Relaxed structures from a DFT study of FNO adsorbed on hydroxylated α-Al2O3(0001), with 15.3 bridging OH per nm²

They can include metastable forms and reference structures, such as a clean host or a free molecule. Learned potentials proposed many of the starting structures, and made any amorphous part.

The free adsorbate (FNO), relaxed in r2SCAN+rVV10:
3
FNO
F 1.191 -0.203 0.018
N -0.185 0.485 0.035
O -1.006 -0.282 -0.053

A slab (Al49FH21NO85), relaxed in r2SCAN+rVV10 with the first 35 atoms held:
157
Lattice="12.5758 0 0 -6.2879 10.891 0 0 0 24" pbc="T T F"
Al 0.001 0 5
Al 8.085 1.556 5
Al 3.594 3.112 5
Al -0.897 4.668 5
Al 7.187 6.224 5
Al 2.696 7.78 5
Al -1.796 9.335 5
O 11.002 0.59 5.137
O 1.299 1.069 5.137
O 3.871 1.453 5.137
O 6.511 2.146 5.137
O 9.383 2.625 5.137
O -0.621 3.009 5.137
O 2.019 3.702 5.137
O 4.892 4.181 5.137
O 7.464 4.565 5.137
O -2.472 5.258 5.137
O 0.401 5.737 5.137
O 2.972 6.121 5.137
O 5.612 6.814 5.137
O -4.091 7.293 5.137
O -1.519 7.677 5.137
O 1.121 8.369 5.137
O 3.994 8.848 5.137
O 6.565 9.233 5.137
O -3.37 9.925 5.137
O -0.498 10.404 5.137
O 2.074 10.789 5.137
Al 5.391 1.038 6.002
Al 0.899 2.594 6.002
Al 8.984 4.149 6.002
Al 4.492 5.705 6.002
Al 0.001 7.261 6.002
Al -4.49 8.817 6.002
Al 3.594 10.373 6.002
Al 2.696 0.521 6.281
Al 10.78 2.076 6.282
Al 6.289 3.63 6.281
Al 1.797 5.187 6.283
Al -2.694 6.741 6.281
Al 5.39 8.298 6.281
Al 0.9 9.854 6.282
O 4.275 0.066 7.281
O 6.791 0.558 7.276
O 9.602 0.93 7.28
O -0.217 1.622 7.281
O 2.296 2.116 7.279
O 5.107 2.489 7.278
O 7.869 3.176 7.278
O 10.383 3.672 7.277
O 0.613 4.046 7.281
O 3.377 4.733 7.282
O 5.89 5.226 7.277
O 8.698 5.602 7.278
O -1.115 6.292 7.283
O 1.398 6.782 7.281
O 4.208 7.156 7.28
O 6.971 7.844 7.281
O -3.092 8.339 7.282
O -0.284 8.711 7.281
O 2.481 9.399 7.282
O 4.996 9.893 7.282
O -4.775 10.268 7.281
Al 7.185 6.22 8.147
Al -1.794 9.338 8.148
Al 0.002 0.004 8.15
Al 8.088 1.552 8.152
Al 3.594 3.11 8.156
Al -0.898 4.668 8.159
Al 2.696 7.777 8.153
Al 5.39 1.041 8.61
Al 0.896 2.601 8.614
Al 8.982 4.145 8.61
Al 4.484 5.701 8.612
Al -0.003 7.261 8.616
Al -4.489 8.818 8.607
Al 3.598 10.373 8.616
O 8.367 0.115 9.466
O 11.198 0.468 9.482
O 1.114 0.964 9.465
O 3.873 1.685 9.458
O 6.7 2.024 9.466
O 9.197 2.512 9.454
O -0.624 3.231 9.467
O 2.204 3.596 9.469
O 4.709 4.075 9.469
O 7.459 4.78 9.459
O -2.29 5.151 9.459
O 0.207 5.635 9.475
O 2.97 6.346 9.467
O 5.793 6.694 9.469
O 8.291 7.187 9.472
O -1.529 7.907 9.474
O 1.304 8.258 9.472
O 3.813 8.743 9.471
O 6.572 9.439 9.469
O -3.191 9.821 9.477
O -0.677 10.298 9.46
Al 2.705 0.553 10.397
Al 10.772 2.075 10.392
Al 6.294 3.607 10.387
Al 1.793 5.188 10.398
Al -2.702 6.74 10.374
Al 5.392 8.287 10.385
Al 0.906 9.852 10.393
Al 8.082 1.564 10.728
Al 3.581 3.148 10.734
Al -0.933 4.689 10.741
Al 7.148 6.201 10.716
Al 2.675 7.8 10.726
Al -1.804 9.376 10.71
Al -6.266 10.875 10.717
O 4.089 0.004 11.609
O 6.948 0.438 11.612
H 4.837 0.624 11.643
O 9.622 1.107 11.584
O -0.372 1.546 11.599
O 2.436 2.035 11.588
H 0.378 2.173 11.608
O 5.119 2.643 11.564
O 7.671 3.089 11.618
O 10.514 3.556 11.576
H 8.439 3.686 11.63
O 0.615 4.222 11.572
O 3.172 4.666 11.633
O 6.034 5.082 11.611
O 8.707 5.785 11.553
O -1.349 6.234 11.626
O 1.543 6.675 11.61
O 4.219 7.328 11.574
O 6.752 7.713 11.648
O -3.001 8.288 11.62
O -0.287 8.879 11.576
O 2.275 9.319 11.632
O 5.193 9.767 11.637
O -4.738 10.561 11.645
H 3.919 5.288 11.658
H -0.59 6.842 11.655
H 7.595 8.181 11.657
H 3.013 9.951 11.67
H -4.301 9.736 11.877
H 7.34 0.172 12.447
H 2.703 1.671 12.434
H 6.421 4.801 12.444
H 1.911 6.392 12.45
H 5.629 9.436 12.426
H 9.773 1.419 12.487
H 5.292 2.869 12.477
H -1.898 3.292 12.492
H 0.776 4.419 12.493
H 8.914 5.909 12.477
H 4.367 7.598 12.48
H -2.624 7.987 12.453
H -0.128 9.16 12.476
N -0.388 1.457 13.829
F 10.625 2.217 13.942
O 12.072 0.391 14.132

A slab (Al49FH21NO85), relaxed in r2SCAN+rVV10 with the first 35 atoms held:
157
Lattice="12.5758 0 0 -6.2879 10.891 0 0 0 24" pbc="T T F"
Al 0.001 0 5
Al 8.085 1.556 5
Al 3.594 3.112 5
Al -0.897 4.668 5
Al 7.187 6.224 5
Al 2.696 7.78 5
Al -1.796 9.335 5
O 11.002 0.59 5.137
O 1.299 1.069 5.137
O 3.871 1.453 5.137
O 6.511 2.146 5.137
O 9.383 2.625 5.137
O -0.621 3.009 5.137
O 2.019 3.702 5.137
O 4.892 4.181 5.137
O 7.464 4.565 5.137
O -2.472 5.258 5.137
O 0.401 5.737 5.137
O 2.972 6.121 5.137
O 5.612 6.814 5.137
O -4.091 7.293 5.137
O -1.519 7.677 5.137
O 1.121 8.369 5.137
O 3.994 8.848 5.137
O 6.565 9.233 5.137
O -3.37 9.925 5.137
O -0.498 10.404 5.137
O 2.074 10.789 5.137
Al 5.391 1.038 6.002
Al 0.899 2.594 6.002
Al 8.984 4.149 6.002
Al 4.492 5.705 6.002
Al 0.001 7.261 6.002
Al -4.49 8.817 6.002
Al 3.594 10.373 6.002
Al 2.695 0.52 6.281
Al 10.78 2.075 6.28
Al 6.288 3.631 6.282
Al 1.798 5.186 6.281
Al -2.694 6.742 6.281
Al 5.391 8.298 6.282
Al 0.9 9.854 6.28
O 4.275 0.065 7.282
O 6.788 0.558 7.28
O 9.597 0.933 7.278
O -0.218 1.622 7.277
O 2.298 2.115 7.276
O 5.105 2.488 7.281
O 7.868 3.177 7.281
O 10.381 3.671 7.278
O 0.614 4.046 7.277
O 3.379 4.734 7.28
O 5.891 5.226 7.279
O 8.699 5.601 7.279
O -1.114 6.29 7.281
O 1.4 6.783 7.278
O 4.209 7.156 7.279
O 6.971 7.845 7.281
O -3.092 8.339 7.28
O -0.283 8.713 7.279
O 2.479 9.4 7.28
O 4.993 9.894 7.277
O -4.773 10.266 7.28
Al -1.795 9.334 8.146
Al 0 0 8.151
Al 8.086 1.554 8.151
Al 3.592 3.112 8.155
Al -0.897 4.666 8.15
Al 7.187 6.222 8.152
Al 2.699 7.777 8.151
Al 5.385 1.041 8.612
Al 0.895 2.596 8.61
Al 8.979 4.149 8.612
Al 4.491 5.703 8.614
Al 0.002 7.26 8.609
Al -4.495 8.82 8.614
Al 3.593 10.372 8.611
O 8.361 0.121 9.462
O 11.184 0.475 9.466
O 1.104 0.96 9.452
O 3.866 1.67 9.467
O 6.694 2.032 9.47
O 9.197 2.52 9.466
O -0.624 3.234 9.46
O 2.205 3.594 9.457
O 4.706 4.073 9.469
O 7.463 4.789 9.466
O -2.29 5.146 9.467
O 0.213 5.632 9.466
O 2.971 6.343 9.463
O 5.798 6.701 9.469
O 8.301 7.191 9.468
O -1.52 7.899 9.46
O 1.308 8.257 9.465
O 3.808 8.743 9.467
O 6.564 9.454 9.466
O -3.185 9.814 9.483
O -0.683 10.299 9.471
Al 2.671 0.526 10.39
Al 10.783 2.071 10.385
Al 6.289 3.629 10.392
Al 1.799 5.182 10.384
Al -2.695 6.739 10.38
Al 5.392 8.297 10.391
Al 0.91 9.854 10.382
Al 12.556 0.016 10.725
Al 8.065 1.579 10.723
Al 3.567 3.125 10.732
Al -0.921 4.684 10.722
Al 7.164 6.245 10.725
Al 2.676 7.796 10.722
Al -1.804 9.341 10.709
O 6.942 0.442 11.612
H 4.835 0.643 11.63
O 9.605 1.098 11.567
O -0.424 1.544 11.617
O 2.427 2.003 11.567
H 0.335 2.152 11.633
O 5.114 2.646 11.568
O 7.663 3.098 11.629
O -2.046 3.554 11.61
O 0.621 4.214 11.563
O 3.169 4.651 11.628
O 6.039 5.11 11.61
O 8.709 5.776 11.569
O -1.318 6.212 11.625
O 1.548 6.667 11.611
H -0.552 6.81 11.634
O 4.215 7.32 11.569
O 6.763 7.765 11.631
O -2.917 8.228 11.633
O -0.264 8.874 11.558
O 2.275 9.319 11.629
O 5.139 9.778 11.611
O -4.768 10.451 11.585
O -2.185 10.887 11.619
H 8.417 3.711 11.653
H 3.924 5.263 11.651
H 7.505 8.392 11.669
H 3.031 9.93 11.653
H 7.349 0.153 12.433
H -1.648 3.266 12.435
H 6.42 4.826 12.444
H 1.945 6.371 12.433
H -2.476 7.868 12.407
H 5.531 9.509 12.446
H 9.779 1.352 12.473
H 2.574 1.761 12.49
H 5.266 2.879 12.483
H 0.799 4.44 12.475
H 8.865 6.035 12.477
H 4.387 7.574 12.475
H -0.031 9.055 12.467
H -4.638 10.778 12.484
N -2.296 10.786 13.872
F 2.478 0.685 13.972
O -2.448 9.714 14.15

A slab (Al49FH21NO85), relaxed in r2SCAN+rVV10 with the first 35 atoms held:
157
Lattice="12.5758 0 0 -6.2879 10.891 0 0 0 24" pbc="T T F"
Al 0.001 0 5
Al 8.085 1.556 5
Al 3.594 3.112 5
Al -0.897 4.668 5
Al 7.187 6.224 5
Al 2.696 7.78 5
Al -1.796 9.335 5
O 11.002 0.59 5.137
O 1.299 1.069 5.137
O 3.871 1.453 5.137
O 6.511 2.146 5.137
O 9.383 2.625 5.137
O -0.621 3.009 5.137
O 2.019 3.702 5.137
O 4.892 4.181 5.137
O 7.464 4.565 5.137
O -2.472 5.258 5.137
O 0.401 5.737 5.137
O 2.972 6.121 5.137
O 5.612 6.814 5.137
O -4.091 7.293 5.137
O -1.519 7.677 5.137
O 1.121 8.369 5.137
O 3.994 8.848 5.137
O 6.565 9.233 5.137
O -3.37 9.925 5.137
O -0.498 10.404 5.137
O 2.074 10.789 5.137
Al 5.391 1.038 6.002
Al 0.899 2.594 6.002
Al 8.984 4.149 6.002
Al 4.492 5.705 6.002
Al 0.001 7.261 6.002
Al -4.49 8.817 6.002
Al 3.594 10.373 6.002
Al 2.695 0.519 6.281
Al 10.78 2.075 6.282
Al 6.29 3.631 6.28
Al 1.796 5.188 6.281
Al -2.694 6.742 6.281
Al 5.39 8.299 6.282
Al 0.899 9.854 6.281
O 4.276 0.066 7.281
O 6.789 0.559 7.278
O 9.599 0.933 7.279
O -0.215 1.621 7.281
O 2.298 2.115 7.279
O 5.107 2.49 7.279
O 7.869 3.177 7.281
O 10.382 3.67 7.278
O 0.616 4.043 7.279
O 3.377 4.733 7.281
O 5.89 5.227 7.28
O 8.699 5.6 7.278
O -1.116 6.289 7.277
O 1.4 6.783 7.277
O 4.207 7.156 7.281
O 6.969 7.844 7.282
O -3.093 8.339 7.278
O -0.284 8.713 7.277
O 2.48 9.401 7.28
O 4.993 9.894 7.279
O -4.775 10.268 7.279
Al 3.593 3.111 8.144
Al 0.002 -0.001 8.153
Al 8.088 1.554 8.151
Al -0.898 4.668 8.153
Al 7.189 6.222 8.152
Al 2.694 7.78 8.155
Al -1.796 9.334 8.151
Al 5.39 1.036 8.61
Al 0.895 2.596 8.614
Al 8.983 4.149 8.612
Al 4.488 5.708 8.61
Al -0.003 7.264 8.61
Al -4.494 8.817 8.612
Al 3.592 10.371 8.614
O 8.361 0.12 9.464
O 11.187 0.478 9.47
O 1.114 0.966 9.468
O 3.869 1.676 9.46
O 6.698 2.033 9.465
O 9.198 2.52 9.468
O -0.622 3.231 9.466
O 2.207 3.593 9.474
O 4.708 4.076 9.47
O 7.463 4.788 9.463
O -2.289 5.143 9.467
O 0.206 5.629 9.452
O 2.969 6.338 9.469
O 5.794 6.699 9.473
O 8.298 7.187 9.466
O -1.522 7.902 9.46
O 1.307 8.261 9.458
O 3.807 8.741 9.47
O 6.564 9.456 9.466
O -3.188 9.813 9.468
O -0.685 10.3 9.466
Al 2.695 0.516 10.388
Al 10.782 2.074 10.392
Al 6.299 3.63 10.381
Al 1.772 5.193 10.385
Al -2.691 6.738 10.386
Al 5.391 8.297 10.391
Al 0.9 9.85 10.385
Al 12.554 0.022 10.725
Al 8.066 1.573 10.722
Al 3.583 3.116 10.706
Al -0.915 4.684 10.729
Al 7.167 6.246 10.725
Al 2.668 7.793 10.732
Al -1.82 9.353 10.723
O 6.939 0.444 11.612
H 4.829 0.592 11.64
O 9.605 1.098 11.569
O -0.422 1.543 11.63
O 2.458 2.01 11.614
O 5.124 2.65 11.556
O 7.664 3.096 11.629
O -2.044 3.554 11.613
O 0.628 4.227 11.578
O 3.213 4.67 11.606
O 6.045 5.109 11.617
H 3.951 5.313 11.594
O 8.706 5.764 11.568
O -1.322 6.212 11.618
O 1.528 6.67 11.567
H -0.564 6.821 11.635
O 4.214 7.316 11.577
O 6.765 7.766 11.63
O -2.945 8.222 11.609
O -0.278 8.882 11.564
O 2.271 9.319 11.629
O 5.142 9.777 11.613
O -4.767 10.441 11.571
O -2.22 10.877 11.626
H 0.323 2.167 11.662
H 8.421 3.707 11.652
H 7.519 8.378 11.652
H 3.024 9.934 11.651
H 7.338 0.148 12.434
H 2.846 1.714 12.44
H -1.649 3.283 12.446
H 6.462 4.811 12.43
H -2.55 7.935 12.436
H 5.535 9.495 12.442
H 9.776 1.354 12.475
H 5.356 2.817 12.467
H 0.792 4.516 12.485
H 8.884 6.015 12.473
H 1.678 6.42 12.486
H 4.357 7.596 12.481
H -0.104 9.115 12.475
H -4.603 10.694 12.479
N 3.136 4.466 13.829
F 1.667 5.332 13.964
O 3.959 5.114 14.223

A slab (Al49FH21NO85), relaxed in r2SCAN+rVV10 with the first 35 atoms held:
157
Lattice="12.5758 0 0 -6.2879 10.891 0 0 0 24" pbc="T T F"
Al 0.001 0 5
Al 8.085 1.556 5
Al 3.594 3.112 5
Al -0.897 4.668 5
Al 7.187 6.224 5
Al 2.696 7.78 5
Al -1.796 9.335 5
O 11.002 0.59 5.137
O 1.299 1.069 5.137
O 3.871 1.453 5.137
O 6.511 2.146 5.137
O 9.383 2.625 5.137
O -0.621 3.009 5.137
O 2.019 3.702 5.137
O 4.892 4.181 5.137
O 7.464 4.565 5.137
O -2.472 5.258 5.137
O 0.401 5.737 5.137
O 2.972 6.121 5.137
O 5.612 6.814 5.137
O -4.091 7.293 5.137
O -1.519 7.677 5.137
O 1.121 8.369 5.137
O 3.994 8.848 5.137
O 6.565 9.233 5.137
O -3.37 9.925 5.137
O -0.498 10.404 5.137
O 2.074 10.789 5.137
Al 5.391 1.038 6.002
Al 0.899 2.594 6.002
Al 8.984 4.149 6.002
Al 4.492 5.705 6.002
Al 0.001 7.261 6.002
Al -4.49 8.817 6.002
Al 3.594 10.373 6.002
Al 2.695 0.518 6.281
Al 10.78 2.075 6.282
Al 6.29 3.631 6.28
Al 1.797 5.188 6.281
Al -2.694 6.743 6.281
Al 5.39 8.299 6.282
Al 0.899 9.854 6.28
O 4.275 0.067 7.281
O 6.789 0.559 7.278
O 9.599 0.933 7.279
O -0.215 1.622 7.282
O 2.297 2.116 7.28
O 5.107 2.49 7.279
O 7.869 3.177 7.28
O 10.383 3.67 7.278
O 0.616 4.044 7.281
O 3.377 4.732 7.28
O 5.89 5.226 7.279
O 8.699 5.6 7.279
O -1.115 6.289 7.279
O 1.398 6.782 7.276
O 4.207 7.155 7.279
O 6.97 7.845 7.281
O -3.093 8.339 7.278
O -0.285 8.713 7.277
O 2.48 9.401 7.279
O 4.993 9.894 7.279
O -4.775 10.269 7.28
Al 3.594 3.111 8.145
Al 8.089 1.554 8.151
Al -0.897 4.668 8.15
Al 7.188 6.222 8.152
Al 2.695 7.779 8.151
Al -1.797 9.334 8.151
Al -6.287 10.889 8.154
Al 5.391 1.037 8.609
Al 0.896 2.595 8.614
Al 8.982 4.149 8.611
Al 4.488 5.709 8.611
Al -0.004 7.264 8.61
Al -4.496 8.817 8.613
Al 3.593 10.37 8.614
O 8.361 0.121 9.462
O 11.187 0.478 9.469
O 1.114 0.967 9.47
O 3.869 1.675 9.461
O 6.698 2.034 9.465
O 9.199 2.52 9.467
O -0.62 3.232 9.468
O 2.203 3.591 9.481
O 4.707 4.075 9.469
O 7.464 4.788 9.463
O -2.289 5.144 9.467
O 0.209 5.632 9.46
O 2.965 6.337 9.458
O 5.796 6.7 9.469
O 8.299 7.187 9.466
O -1.523 7.9 9.461
O 1.305 8.261 9.457
O 3.807 8.739 9.467
O 6.563 9.456 9.467
O -3.188 9.813 9.469
O -0.685 10.3 9.466
Al 2.695 0.515 10.384
Al 10.782 2.072 10.39
Al 6.299 3.631 10.383
Al 1.781 5.198 10.387
Al -2.692 6.74 10.387
Al 5.387 8.295 10.4
Al 0.901 9.851 10.384
Al 12.553 0.018 10.728
Al 8.065 1.573 10.722
Al 3.585 3.116 10.707
Al -0.921 4.685 10.721
Al 7.166 6.247 10.724
Al 2.666 7.795 10.724
Al -1.818 9.352 10.724
O 6.937 0.445 11.61
H 4.837 0.587 11.636
O 9.605 1.099 11.567
O -0.423 1.54 11.632
O 2.468 2.007 11.63
O 5.125 2.651 11.557
O 7.663 3.096 11.629
O -2.044 3.554 11.611
O 0.624 4.222 11.585
O 3.205 4.665 11.605
O 6.042 5.11 11.613
H 3.934 5.316 11.623
O 8.707 5.766 11.568
O -1.318 6.209 11.623
O 1.542 6.665 11.59
H -0.559 6.818 11.639
O 4.211 7.312 11.556
O 6.764 7.764 11.63
O -2.942 8.221 11.611
O -0.275 8.879 11.56
O 2.268 9.32 11.622
O 5.135 9.778 11.608
H 3.027 9.927 11.649
O -4.765 10.441 11.57
O -2.216 10.879 11.626
H 0.327 2.159 11.666
H 8.418 3.709 11.654
H 7.516 8.38 11.654
H 7.331 0.148 12.433
H 2.898 1.667 12.419
H -1.653 3.274 12.442
H 6.441 4.825 12.438
H -2.547 7.937 12.439
H 9.775 1.344 12.476
H 5.36 2.821 12.467
H 0.744 4.56 12.473
H 8.875 6.023 12.474
H 1.869 6.484 12.484
H 4.328 7.465 12.495
H -0.086 9.091 12.473
H 5.49 9.487 12.451
H -4.606 10.69 12.48
N 2.896 4.453 13.83
F 2.727 6.111 14.024
O 3.891 4.144 14.244
